Relaxed crystal structures

SnSe7 (I4/mmm), relaxed in r2SCAN+rVV10:
{"group": "I4/mmm", "cell": {"a": 8.067, "c": 5.613}, "sites": [["Sn", "2a", 0, 0, 0], ["Se", "2b", 0, 0, 0.5], ["Se", "4c", 0, 0.5, 0], ["Se", "8h", 0.2455, 0.2455, 0]]}

SnSe7 (P1), relaxed in r2SCAN+rVV10:
{"group": "P1", "cell": {"a": 3.927, "b": 9.957, "c": 33.844, "alpha": 86.6, "beta": 86.19, "gamma": 97.74}, "sites": [["Sn", "1a", 0, 0, 0.093], ["Sn", "1a", 0.6621, 0.3338, 0.0923], ["Sn", "1a", 0.3288, 0.6658, 0.0907], ["Sn", "1a", 0.1122, 0.0414, 0.9095], ["Sn", "1a", 0.7767, 0.3731, 0.9109], ["Sn", "1a", 0.4476, 0.7092, 0.908], ["Se", "1a", 0.0807, 0.2134, 0.1392], ["Se", "1a", 0.7365, 0.5468, 0.1378], ["Se", "1a", 0.4124, 0.8744, 0.1387], ["Se", "1a", 0.917, 0.7911, 0.0452], ["Se", "1a", 0.2442, 0.453, 0.045], ["Se", "1a", 0.5829, 0.1206, 0.0466], ["Se", "1a", 0.1911, 0.2512, 0.9571], ["Se", "1a", 0.8616, 0.5895, 0.9551], ["Se", "1a", 0.5292, 0.9181, 0.9554], ["Se", "1a", 1.0374, 0.8331, 0.8616], ["Se", "1a", 0.3646, 0.4925, 0.8635], ["Se", "1a", 0.6921, 0.1648, 0.8636], ["Se", "1a", -0.029, 0.0751, 0.2804], ["Se", "1a", -0.0067, 0.5774, 0.2763], ["Se", "1a", 0.1135, 0.9419, 0.2275], ["Se", "1a", 0.1039, 0.4279, 0.2267], ["Se", "1a", 0.6769, 0.2413, 0.249], ["Se", "1a", 0.7078, 0.7443, 0.2442], ["Se", "1a", 0.611, 0.2943, 0.3517], ["Se", "1a", 0.6121, 0.7953, 0.3507], ["Se", "1a", 0.6605, 0.1272, 0.4033], ["Se", "1a", 0.6627, 0.6294, 0.4025], ["Se", "1a", 0.2717, 0.4505, 0.3789], ["Se", "1a", 0.2719, 0.9499, 0.3787], ["Se", "1a", 0.4479, -0.0206, 0.5318], ["Se", "1a", 0.4484, 0.4798, 0.5317], ["Se", "1a", 0.5543, 0.8364, 0.4801], ["Se", "1a", 0.5538, 0.3361, 0.4803], ["Se", "1a", 0.1333, 0.1464, 0.5041], ["Se", "1a", 0.1342, 0.6465, 0.5039], ["Se", "1a", 0.4942, 1.0611, 0.6572], ["Se", "1a", 0.4948, 0.5602, 0.6578], ["Se", "1a", 0.8297, 0.9072, 0.628], ["Se", "1a", 0.8312, 0.4069, 0.6285], ["Se", "1a", 0.4396, 0.2269, 0.6057], ["Se", "1a", 0.4382, 0.7254, 0.6061], ["Se", "1a", 0.1787, 0.278, 0.7248], ["Se", "1a", 0.1632, 0.7758, 0.7216], ["Se", "1a", 0.2263, 0.1056, 0.7743], ["Se", "1a", 0.2333, 0.6178, 0.7746], ["Se", "1a", 0.8476, 0.4305, 0.7558], ["Se", "1a", 0.8269, 0.93, 0.751]]}

SnSe7 (P1), relaxed in r2SCAN+rVV10:
{"group": "P1", "cell": {"a": 3.94, "b": 10.022, "c": 33.181, "alpha": 83.34, "beta": 84.6, "gamma": 97.51}, "sites": [["Sn", "1a", 0, 0, 0.094], ["Sn", "1a", 0.6723, 0.3368, 0.0908], ["Sn", "1a", 0.3361, 0.6681, 0.0925], ["Sn", "1a", 0.1742, 0.0801, 0.9076], ["Sn", "1a", 0.8411, 0.4149, 0.9053], ["Sn", "1a", 0.5058, 0.749, 0.9041], ["Se", "1a", 0.0687, 0.2077, 0.1393], ["Se", "1a", 0.7424, 0.535, 0.1393], ["Se", "1a", 0.396, 0.8664, 0.1415], ["Se", "1a", 0.9337, 0.8012, 0.0454], ["Se", "1a", 0.2733, 0.4688, 0.0434], ["Se", "1a", 0.6006, 0.1293, 0.0456], ["Se", "1a", 0.2443, 0.2858, 0.9535], ["Se", "1a", 0.9091, 0.6187, 0.9517], ["Se", "1a", 0.5741, 0.9459, 0.9538], ["Se", "1a", 1.1063, 0.8846, 0.8572], ["Se", "1a", 0.4394, 0.5449, 0.8568], ["Se", "1a", 0.7783, 0.21, 0.8593], ["Se", "1a", 0.5518, 0.2402, 0.2506], ["Se", "1a", 0.5658, 0.7392, 0.2555], ["Se", "1a", 0.2093, 0.3878, 0.2818], ["Se", "1a", 0.2188, 0.8894, 0.2846], ["Se", "1a", 0.1753, 1.0603, 0.23], ["Se", "1a", 0.1781, 0.5707, 0.2308], ["Se", "1a", 0.1328, 0.2126, 0.3769], ["Se", "1a", 0.128, 0.7116, 0.3768], ["Se", "1a", 0.7865, 0.3648, 0.4051], ["Se", "1a", 0.783, 0.8653, 0.4044], ["Se", "1a", 0.7529, 1.0434, 0.3512], ["Se", "1a", 0.7488, 0.5408, 0.3516], ["Se", "1a", 0.7032, 0.1889, 0.4985], ["Se", "1a", 0.7031, 0.6891, 0.4984], ["Se", "1a", 0.358, 0.3413, 0.5268], ["Se", "1a", 0.3579, 0.8415, 0.5267], ["Se", "1a", 0.323, 1.0184, 0.4734], ["Se", "1a", 0.3231, 0.5184, 0.4734], ["Se", "1a", 0.2811, 0.1654, 0.6206], ["Se", "1a", 0.2788, 0.6662, 0.6203], ["Se", "1a", 0.9348, 0.3175, 0.6489], ["Se", "1a", 0.9329, 0.8193, 0.6484], ["Se", "1a", 0.9009, 0.9963, 0.5949], ["Se", "1a", 0.899, 0.4948, 0.5956], ["Se", "1a", 0.8487, 0.1433, 0.7429], ["Se", "1a", 0.8649, 0.6425, 0.741], ["Se", "1a", 0.507, 0.2998, 0.7688], ["Se", "1a", 0.5172, 0.7886, 0.7719], ["Se", "1a", 0.4674, 0.9673, 0.7202], ["Se", "1a", 0.4819, 0.4751, 0.715]]}

SnSe7 (P1), relaxed in r2SCAN+rVV10:
{"group": "P1", "cell": {"a": 11.193, "b": 10.178, "c": 18.6, "alpha": 92.84, "beta": 91.07, "gamma": 99.12}, "sites": [["Sn", "1a", 0, 0, 0], ["Sn", "1a", 0.3329, -0.0004, -0.0081], ["Sn", "1a", 0.6669, 0.0024, 0.0072], ["Sn", "1a", 0.222, 0.3325, -0.0065], ["Sn", "1a", 0.5566, 0.3342, 0.0022], ["Sn", "1a", 0.8891, 0.3343, 0.0017], ["Sn", "1a", 0.1108, 0.6666, -0.0009], ["Sn", "1a", 0.4435, 0.6671, 0.0006], ["Sn", "1a", 0.7773, 0.6683, 0.0082], ["Se", "1a", 0.0477, 0.2329, 0.0832], ["Se", "1a", 0.3716, 0.2249, 0.0807], ["Se", "1a", 0.7109, 0.234, 0.0904], ["Se", "1a", 0.2623, 0.56, 0.0835], ["Se", "1a", 0.5925, 0.5641, 0.09], ["Se", "1a", 0.9352, 0.563, 0.0885], ["Se", "1a", 0.1541, 0.8997, 0.0821], ["Se", "1a", 0.4755, 0.8985, 0.085], ["Se", "1a", 0.8215, 0.8992, 0.0918], ["Se", "1a", 0.2912, 0.7662, 0.9115], ["Se", "1a", 0.6279, 0.7756, 0.9212], ["Se", "1a", 0.9515, 0.7662, 0.9179], ["Se", "1a", 0.0648, 0.4381, 0.9128], ["Se", "1a", 0.4078, 0.4392, 0.9137], ["Se", "1a", 0.7359, 0.4411, 0.9186], ["Se", "1a", 0.1788, 0.1028, 0.9087], ["Se", "1a", 0.5239, 0.1073, 0.9156], ["Se", "1a", 0.8457, 0.1008, 0.9179], ["Se", "1a", 0.1319, 0.0597, 0.2893], ["Se", "1a", 0.3555, 0.6692, 0.292], ["Se", "1a", 0.5504, 0.262, 0.294], ["Se", "1a", 0.7611, 0.854, 0.3096], ["Se", "1a", 0.9432, 0.4582, 0.2975], ["Se", "1a", 0.0867, 0.8423, 0.3335], ["Se", "1a", 0.2933, 0.459, 0.3414], ["Se", "1a", 0.4901, 0.04, 0.3313], ["Se", "1a", 0.677, 0.634, 0.3385], ["Se", "1a", 0.8753, 0.2469, 0.3439], ["Se", "1a", 0.9417, 0.1085, 0.2527], ["Se", "1a", 0.1723, 0.716, 0.2438], ["Se", "1a", 0.3696, 0.3243, 0.251], ["Se", "1a", 0.6004, 0.9262, 0.2477], ["Se", "1a", 0.7675, 0.5184, 0.2466], ["Se", "1a", 0.1002, 0.5597, 0.5], ["Se", "1a", 0.3032, 0.1584, 0.4939], ["Se", "1a", 0.501, 0.7577, 0.4974], ["Se", "1a", 0.6986, 0.3576, 0.5034], ["Se", "1a", 0.8973, 0.9594, 0.5061], ["Se", "1a", 0.0432, 0.3447, 0.5438], ["Se", "1a", 0.2397, 0.9467, 0.5413], ["Se", "1a", 0.4348, 0.5455, 0.5437], ["Se", "1a", 0.6317, 0.1448, 0.5481], ["Se", "1a", 0.8355, 0.7439, 0.5482], ["Se", "1a", 0.9155, 0.6157, 0.4558], ["Se", "1a", 0.1199, 0.216, 0.45], ["Se", "1a", 0.3196, 0.8158, 0.4504], ["Se", "1a", 0.5184, 0.4143, 0.4543], ["Se", "1a", 0.7152, 0.0151, 0.458], ["Se", "1a", 0.0557, 0.0686, 0.7031], ["Se", "1a", 0.2562, 0.6534, 0.7056], ["Se", "1a", 0.445, 0.2411, 0.7212], ["Se", "1a", 0.6367, 0.847, 0.7191], ["Se", "1a", 0.8465, 0.4656, 0.7099], ["Se", "1a", 0.01, 0.8552, 0.7493], ["Se", "1a", 0.1889, 0.4354, 0.7437], ["Se", "1a", 0.3634, 0.019, 0.7453], ["Se", "1a", 0.5743, 0.6257, 0.7519], ["Se", "1a", 0.8027, 0.2544, 0.7578], ["Se", "1a", 0.8651, 0.1158, 0.664], ["Se", "1a", 0.0793, 0.7179, 0.6567], ["Se", "1a", 0.2858, 0.3123, 0.6571], ["Se", "1a", 0.4669, 0.9051, 0.6585], ["Se", "1a", 0.6601, 0.5051, 0.66]]}

SnSe7 (C2), relaxed in r2SCAN+rVV10:
{"group": "C2", "cell": {"a": 12.416, "b": 9.232, "c": 4.514, "beta": 108.57}, "sites": [["Sn", "2a", 0, 0, 0], ["Se", "2b", 0, 0.677, 0.5], ["Se", "4c", 0.1347, 0.8381, 0.4238], ["Se", "4c", 0.1446, 0.1643, 0.8667], ["Se", "4c", 0.0981, 0.376, 0.1027]]}

SnSe7 (P-3m1), relaxed in r2SCAN+rVV10:
{"group": "P-3m1", "cell": {"a": 3.77, "c": 48.405}, "sites": [["Sn", "1a", 0, 0, 0], ["Sn", "2c", 0, 0, 0.1303], ["Se", "2c", 0, 0, 0.2571], ["Se", "2c", 0, 0, 0.3787], ["Se", "1b", 0, 0, 0.5], ["Se", "2d", "1/3", "2/3", 0.0329], ["Se", "2d", "1/3", "2/3", 0.1633], ["Se", "2d", "1/3", "2/3", 0.2891], ["Se", "2d", "1/3", "2/3", 0.4108], ["Se", "2d", "1/3", "2/3", 0.5321], ["Se", "2d", "1/3", "2/3", 0.6534], ["Se", "2d", "1/3", "2/3", 0.7748], ["Se", "2d", "1/3", "2/3", 0.9027]]}

Se (P21/c), no spin, relaxed in r2SCAN+rVV10:
{"group": "P2_1/n", "cell": {"a": 9.089, "b": 9.041, "c": 11.577, "beta": 90.61}, "sites": [["Se", "4e", 0.3206, 0.4808, 0.2337], ["Se", "4e", 0.4273, 0.657, 0.3571], ["Se", "4e", 0.3201, 0.6368, 0.5397], ["Se", "4e", 0.1345, 0.8183, 0.5569], ["Se", "4e", 0.914, 0.6907, 0.5227], ["Se", "4e", 0.8427, 0.7316, 0.3313], ["Se", "4e", 0.9178, 0.521, 0.2274], ["Se", "4e", 0.1297, 0.5981, 0.1311]]}

SnSe7 (P1), relaxed in r2SCAN+rVV10:
{"group": "P1", "cell": {"a": 7.763, "b": 7.633, "c": 37.776, "alpha": 96.51, "beta": 87.89, "gamma": 119.6}, "sites": [["Sn", "1a", 0.153, 0.326, 0.0775], ["Sn", "1a", 0.6533, 0.3244, 0.0765], ["Sn", "1a", 0.1534, 0.8254, 0.0773], ["Sn", "1a", 0.6528, 0.8256, 0.0774], ["Sn", "1a", 0.1315, 0.2216, 0.9124], ["Sn", "1a", 0.6317, 0.2217, 0.9128], ["Sn", "1a", 0.1309, 0.7214, 0.9135], ["Sn", "1a", 0.6315, 0.7214, 0.9128], ["Se", "1a", 0.3275, 0.1864, 0.1188], ["Se", "1a", 0.8251, 0.186, 0.1191], ["Se", "1a", 0.3254, 0.6859, 0.1195], ["Se", "1a", 0.8227, 0.6817, 0.1184], ["Se", "1a", 0.4793, 0.4662, 0.0354], ["Se", "1a", 0.9826, 0.4663, 0.0353], ["Se", "1a", 0.4805, 0.9643, 0.0353], ["Se", "1a", 0.9814, 0.9665, 0.0357], ["Se", "1a", 0.3047, 0.083, 0.9546], ["Se", "1a", 0.8048, 0.0814, 0.9544], ["Se", "1a", 0.3036, 0.5798, 0.9546], ["Se", "1a", 0.8017, 0.5812, 0.9549], ["Se", "1a", 0.4602, 0.3624, 0.8707], ["Se", "1a", 0.9575, 0.3639, 0.8712], ["Se", "1a", 0.4586, 0.8605, 0.8713], ["Se", "1a", 0.9608, 0.8603, 0.8713], ["Se", "1a", 0.2677, 0.9428, 0.2474], ["Se", "1a", 0.1036, 0.9303, 0.1958], ["Se", "1a", 0.7945, 0.8951, 0.2119], ["Se", "1a", 0.5766, 0.5451, 0.2063], ["Se", "1a", 0.5231, 0.455, 0.2649], ["Se", "1a", 0.6984, 0.282, 0.2733], ["Se", "1a", -0.0042, 0.5227, 0.3025], ["Se", "1a", 0.2105, 0.6158, 0.2546], ["Se", "1a", 0.6062, 0.5525, 0.3678], ["Se", "1a", 0.7768, 0.5719, 0.4191], ["Se", "1a", 0.0725, 0.5897, 0.3997], ["Se", "1a", 0.3065, -0.0613, 0.4031], ["Se", "1a", 0.3554, 0.0351, 0.3452], ["Se", "1a", 0.1794, 0.209, 0.3385], ["Se", "1a", 0.8821, 0.9644, 0.3096], ["Se", "1a", 0.6675, 0.8779, 0.3576], ["Se", "1a", 0.2138, 0.168, 0.4962], ["Se", "1a", 0.029, 0.1457, 0.4466], ["Se", "1a", 0.7495, 0.1502, 0.4703], ["Se", "1a", 0.5022, 0.8062, 0.463], ["Se", "1a", 0.4442, 0.677, 0.5183], ["Se", "1a", 0.6367, 0.5195, 0.5228], ["Se", "1a", -0.0823, 0.7661, 0.5554], ["Se", "1a", 0.1449, -0.1551, 0.5091], ["Se", "1a", 0.6238, 0.7429, 0.6329], ["Se", "1a", 0.8487, -0.1333, 0.6812], ["Se", "1a", 0.1427, -0.0833, 0.6541], ["Se", "1a", 0.3168, 0.2663, 0.6474], ["Se", "1a", 0.261, 0.2934, 0.5883], ["Se", "1a", 0.0459, 0.4268, 0.5878], ["Se", "1a", 0.7351, 0.1506, 0.5701], ["Se", "1a", 0.5737, 0.0142, 0.622], ["Se", "1a", 0.1954, 0.5496, 0.7379], ["Se", "1a", -0.0268, 0.4278, 0.6893], ["Se", "1a", 0.6817, 0.3759, 0.7176], ["Se", "1a", 0.5079, 0.0283, 0.7257], ["Se", "1a", 0.5736, 0.0008, 0.7845], ["Se", "1a", 0.7805, -0.1421, 0.779], ["Se", "1a", 0.1015, 0.122, 0.7953], ["Se", "1a", 0.2526, 0.2786, 0.7444]]}

Sn7Se50 (P1), no spin, relaxed in r2SCAN+rVV10:
{"group": "P1", "cell": {"a": 10.04, "b": 10.039, "c": 18.455, "alpha": 92.06, "beta": 97.7, "gamma": 119.83}, "sites": [["Sn", "1a", 0, 0, 0], ["Sn", "1a", 0.2819, 0.856, -0.0052], ["Sn", "1a", 0.5722, 0.7143, -0.0001], ["Sn", "1a", 0.8539, 0.5698, -0.0064], ["Sn", "1a", 0.1422, 0.4275, -0.0043], ["Sn", "1a", 0.4276, 0.2848, -0.0038], ["Sn", "1a", 0.7115, 0.1417, -0.0054], ["Se", "1a", 0.2218, 0.2595, 0.0854], ["Se", "1a", 0.5089, 0.1165, 0.0822], ["Se", "1a", 0.7916, 0.9747, 0.0863], ["Se", "1a", 0.0793, 0.827, 0.0838], ["Se", "1a", 0.361, 0.6881, 0.0837], ["Se", "1a", 0.6507, 0.5416, 0.0844], ["Se", "1a", 0.9342, 0.4036, 0.0809], ["Se", "1a", 0.779, 0.7455, 0.9107], ["Se", "1a", 0.4896, 0.8776, 0.9096], ["Se", "1a", 0.2032, 0.028, 0.9094], ["Se", "1a", 0.9187, 0.1656, 0.9099], ["Se", "1a", 0.6298, 0.3101, 0.9063], ["Se", "1a", 0.3512, 0.4571, 0.9101], ["Se", "1a", 0.0611, 0.594, 0.9069], ["Se", "1a", 0.0549, 0.0532, 0.2928], ["Se", "1a", 0.049, 0.5473, 0.289], ["Se", "1a", 0.5484, 0.2952, 0.2888], ["Se", "1a", 0.5546, 0.8032, 0.2917], ["Se", "1a", 0.9004, 0.1436, 0.3409], ["Se", "1a", 0.8954, 0.641, 0.3352], ["Se", "1a", 0.4008, 0.3945, 0.3365], ["Se", "1a", 0.3978, 0.8897, 0.3407], ["Se", "1a", 0.8715, 0.7931, 0.2444], ["Se", "1a", 0.8707, 0.2837, 0.2453], ["Se", "1a", 0.3621, 0.0318, 0.248], ["Se", "1a", 0.3771, 0.5421, 0.2428], ["Se", "1a", 0.3736, 0.2207, 0.4927], ["Se", "1a", 0.3775, 0.7234, 0.4964], ["Se", "1a", 0.8739, 0.4725, 0.4939], ["Se", "1a", 0.8766, 0.9721, 0.4946], ["Se", "1a", 0.2228, 0.3153, 0.5406], ["Se", "1a", 0.2233, 0.8155, 0.5426], ["Se", "1a", 0.7204, 0.5649, 0.5408], ["Se", "1a", 0.7252, 0.0663, 0.542], ["Se", "1a", 0.1866, 0.9569, 0.4483], ["Se", "1a", 0.1899, 0.4616, 0.4481], ["Se", "1a", 0.6881, 0.2092, 0.4485], ["Se", "1a", 0.6878, 0.7097, 0.4475], ["Se", "1a", 0.2012, 0.1452, 0.698], ["Se", "1a", 0.2011, 0.6477, 0.7026], ["Se", "1a", 0.703, 0.3975, 0.6985], ["Se", "1a", 0.6992, 0.8958, 0.7029], ["Se", "1a", 1.0509, 0.2421, 0.7419], ["Se", "1a", 1.049, 0.7431, 0.7455], ["Se", "1a", 0.5484, 0.4868, 0.7445], ["Se", "1a", 0.5508, 0.9979, 0.7438], ["Se", "1a", 1.012, 0.8824, 0.6512], ["Se", "1a", 1.0159, 0.3871, 0.6504], ["Se", "1a", 0.5167, 0.1367, 0.6486], ["Se", "1a", 0.5119, 0.6329, 0.6539]]}

SnSe7 (P1), relaxed in r2SCAN+rVV10:
{"group": "P1", "cell": {"a": 6.685, "b": 17.316, "c": 18.227, "alpha": 85.35, "beta": 99.16, "gamma": 98.9}, "sites": [["Sn", "1a", 0, 0, 0], ["Sn", "1a", 0.5557, 0.1111, -0.0025], ["Sn", "1a", 0.1106, 0.2237, -0.0044], ["Sn", "1a", 0.6671, 0.3343, -0.0033], ["Sn", "1a", 0.2229, 0.4444, -0.001], ["Sn", "1a", 0.7777, 0.5555, -0.0011], ["Sn", "1a", 0.3333, 0.6672, -0.0044], ["Sn", "1a", 0.8886, 0.7793, -0.0038], ["Sn", "1a", 0.4452, 0.8891, -0.002], ["Se", "1a", 0.3671, -0.0042, 0.0866], ["Se", "1a", 0.9225, 0.1074, 0.0859], ["Se", "1a", 0.4815, 0.2193, 0.0832], ["Se", "1a", 0.0367, 0.3265, 0.0851], ["Se", "1a", 0.5898, 0.4399, 0.0861], ["Se", "1a", 0.145, 0.5514, 0.0862], ["Se", "1a", 0.7019, 0.6638, 0.0843], ["Se", "1a", 0.2592, 0.7721, 0.0835], ["Se", "1a", 0.8132, 0.8828, 0.0863], ["Se", "1a", 0.6348, 0.0043, 0.9108], ["Se", "1a", 0.1843, 0.1161, 0.9106], ["Se", "1a", 0.7382, 0.2264, 0.9087], ["Se", "1a", 0.3005, 0.341, 0.9085], ["Se", "1a", 0.8594, 0.4496, 0.9108], ["Se", "1a", 0.4096, 0.5605, 0.9101], ["Se", "1a", -0.0405, 0.6707, 0.9098], ["Se", "1a", 0.5195, 0.7841, 0.9079], ["Se", "1a", 0.0808, 0.896, 0.9103], ["Se", "1a", 0.0795, 0.9965, 0.2943], ["Se", "1a", 0.6779, 0.1995, 0.2947], ["Se", "1a", 0.2698, 0.3966, 0.2904], ["Se", "1a", 0.8849, 0.5988, 0.2956], ["Se", "1a", 0.4624, 0.8002, 0.2912], ["Se", "1a", 0.1614, 0.1224, 0.3433], ["Se", "1a", 0.7523, 0.3271, 0.3411], ["Se", "1a", 0.3638, 0.5224, 0.3387], ["Se", "1a", 0.9509, 0.7252, 0.3445], ["Se", "1a", 0.5556, 0.927, 0.3381], ["Se", "1a", 0.7318, 0.9974, 0.2452], ["Se", "1a", 0.3275, 0.1917, 0.2473], ["Se", "1a", 0.9191, 0.4004, 0.2478], ["Se", "1a", 0.537, 0.5918, 0.2443], ["Se", "1a", 0.1097, 0.7995, 0.25], ["Se", "1a", 0.3359, 0.8765, 0.4911], ["Se", "1a", 0.9447, 0.0753, 0.4978], ["Se", "1a", 0.5406, 0.2778, 0.4951], ["Se", "1a", 0.1406, 0.4746, 0.4937], ["Se", "1a", 0.7437, 0.6767, 0.499], ["Se", "1a", 0.4241, 1.0021, 0.5407], ["Se", "1a", 1.0269, 0.2026, 0.5437], ["Se", "1a", 0.6228, 0.4052, 0.541], ["Se", "1a", 0.2264, 0.6001, 0.543], ["Se", "1a", 0.8226, 0.8051, 0.5429], ["Se", "1a", 0.9829, 0.8797, 0.4473], ["Se", "1a", 0.5939, 0.0788, 0.4491], ["Se", "1a", 0.1884, 0.2779, 0.4489], ["Se", "1a", 0.7892, 0.4799, 0.4473], ["Se", "1a", 0.3926, 0.6768, 0.4505], ["Se", "1a", 0.2084, 0.9525, 0.6973], ["Se", "1a", 0.8172, 0.1554, 0.7028], ["Se", "1a", 0.4072, 0.3516, 0.6947], ["Se", "1a", 1.0123, 0.558, 0.7055], ["Se", "1a", 0.6113, 0.7526, 0.6974], ["Se", "1a", 0.3037, 0.0788, 0.7412], ["Se", "1a", 0.9006, 0.2831, 0.7444], ["Se", "1a", 0.4958, 0.4759, 0.7437], ["Se", "1a", 1.1018, 0.6874, 0.7422], ["Se", "1a", 0.6975, 0.8778, 0.7448], ["Se", "1a", 0.8549, 0.9563, 0.652], ["Se", "1a", 0.4686, 0.1549, 0.649], ["Se", "1a", 1.0561, 0.357, 0.6485], ["Se", "1a", 0.6603, 0.5562, 0.6539], ["Se", "1a", 0.2637, 0.7565, 0.6455]]}

SnSe7 (P-1), relaxed in r2SCAN+rVV10:
{"group": "P-1", "cell": {"a": 3.996, "b": 12.125, "c": 11.31, "alpha": 126.74, "beta": 92.46, "gamma": 93.16}, "sites": [["Sn", "2i", 0.2712, 0.1579, 0.0385], ["Se", "2i", 0.2773, 0.0145, 0.1537], ["Se", "2i", 0.7967, 0.3187, 0.2517], ["Se", "2i", 0.2261, 0.3114, 0.9436], ["Se", "2i", 0.1814, 0.1161, 0.6934], ["Se", "2i", 0.5583, 0.2002, 0.6006], ["Se", "2i", 0.1954, 0.2979, 0.5185], ["Se", "2i", 0.0812, 0.494, 0.7557]]}

SnSe7 (P2), relaxed in r2SCAN+rVV10:
{"group": "P2", "cell": {"a": 9.012, "b": 3.963, "c": 52.814, "beta": 92.54}, "sites": [["Sn", "1a", 0, 0, 0], ["Sn", "2e", 0.2773, 0.5001, 0.0425], ["Sn", "2e", 0.5554, 0.0003, 0.0848], ["Sn", "2e", 0.8346, 0.5016, 0.1269], ["Sn", "2e", 0.1093, -0.0046, 0.1706], ["Se", "2e", 0.9795, 0.5, 0.0357], ["Se", "2e", 0.2574, -0.0001, 0.0783], ["Se", "2e", 0.5364, 0.5031, 0.1206], ["Se", "2e", 0.8092, 0.0103, 0.1626], ["Se", "2e", 0.0896, 0.509, 0.2079], ["Se", "2e", 0.2977, 0, 0.0068], ["Se", "2e", 0.5751, 0.4999, 0.0491], ["Se", "2e", 0.8539, 0.001, 0.0913], ["Se", "2e", 0.131, 0.4953, 0.1351], ["Se", "2e", 0.4052, -0.0552, 0.1768], ["Se", "1b", 0, 0.805, 0.5], ["Se", "2e", 0.011, 0.4433, 0.4636], ["Se", "2e", 0.2687, 0.4408, 0.4548], ["Se", "2e", 0.2806, 0.8022, 0.4184], ["Se", "2e", 0.2905, 0.4398, 0.3819], ["Se", "2e", 0.5474, 0.4386, 0.3725], ["Se", "2e", 0.5576, 0.7994, 0.336], ["Se", "2e", 0.5673, 0.4382, 0.2995], ["Se", "2e", 0.8238, 0.4461, 0.2898], ["Se", "2e", 0.8266, 0.8049, 0.2532], ["Se", "2e", 0.8322, 0.459, 0.2162], ["Se", "2e", 0.6286, -0.0599, 0.4954], ["Se", "2e", 0.6391, 0.3019, 0.459], ["Se", "2e", 0.6506, -0.0593, 0.4226], ["Se", "2e", 0.908, -0.0558, 0.4136], ["Se", "2e", 0.9181, 0.3066, 0.3772], ["Se", "2e", 0.9298, -0.0537, 0.3408], ["Se", "2e", 0.1882, -0.0565, 0.3326], ["Se", "2e", 0.1988, 0.308, 0.2963], ["Se", "2e", 0.2046, -0.0543, 0.2602], ["Se", "2e", 0.4585, -0.064, 0.2495], ["Se", "2e", 0.4528, 0.2886, 0.2125]]}

SnSe7 (P-1), relaxed in r2SCAN+rVV10:
{"group": "P-1", "cell": {"a": 3.992, "b": 9.492, "c": 12.384, "alpha": 110.15, "beta": 93.62, "gamma": 96.62}, "sites": [["Sn", "2i", 0.1911, 0.4575, 0.3577], ["Se", "2i", 0.0236, 0.0261, 0.7445], ["Se", "2i", 0.0085, 0.1547, 0.6106], ["Se", "2i", 0.1684, 0.355, 0.0251], ["Se", "2i", 0.2731, 0.8189, 0.1096], ["Se", "2i", 0.2716, 0.4018, 0.7276], ["Se", "2i", 0.313, 0.685, 0.5643], ["Se", "2i", 0.293, 0.2439, 0.1621]]}
